Relaxed crystal structures

Cs2NiPdF6 (R-3m), relaxed in r2SCAN+U:
{"group": "R-3m", "cell": {"a": 6.181, "c": 30.415}, "sites": [["Cs", "6c", 0, 0, 0.1276], ["Cs", "6c", 0, 0, 0.2867], ["Ni", "3a", 0, 0, 0], ["Ni", "3b", 0, 0, 0.5], ["Pd", "6c", 0, 0, 0.4075], ["F", "18h", 0.1465, 0.8535, 0.4582], ["F", "18h", 0.176, 0.824, 0.6294]]}

Cs2NiPdF6 (R3m), relaxed in r2SCAN+U:
{"group": "R3m", "cell": {"a": 6.216, "c": 30.342}, "sites": [["Cs", "3a", 0, 0, 0.1265], ["Cs", "3a", 0, 0, 0.8697], ["Cs", "3a", 0, 0, 0.2865], ["Cs", "3a", 0, 0, 0.7135], ["Ni", "3a", 0, 0, 0.4976], ["Ni", "3a", 0, 0, 0.4091], ["Pd", "3a", 0, 0, 0.5898], ["Pd", "3a", 0, 0, 0.0023], ["F", "9b", 0.1412, 0.8588, 0.4544], ["F", "9b", 0.8535, 0.1465, 0.5394], ["F", "9b", 0.1683, 0.8317, 0.6282], ["F", "9b", 0.8414, 0.1586, 0.3743]]}

Cs2NiPdF6 (P-3m1), relaxed in r2SCAN+U:
{"group": "P-3m1", "cell": {"a": 6.157, "c": 10.261}, "sites": [["Cs", "1a", 0, 0, 0], ["Cs", "1b", 0, 0, 0.5], ["Cs", "2d", "1/3", "2/3", 0.7524], ["Ni", "2d", "1/3", "2/3", 0.1021], ["Pd", "2d", "1/3", "2/3", 0.379], ["F", "3e", 0.5, 0, 0], ["F", "3f", 0.5, 0, 0.5], ["F", "6i", 0.1875, 0.8125, 0.2307]]}
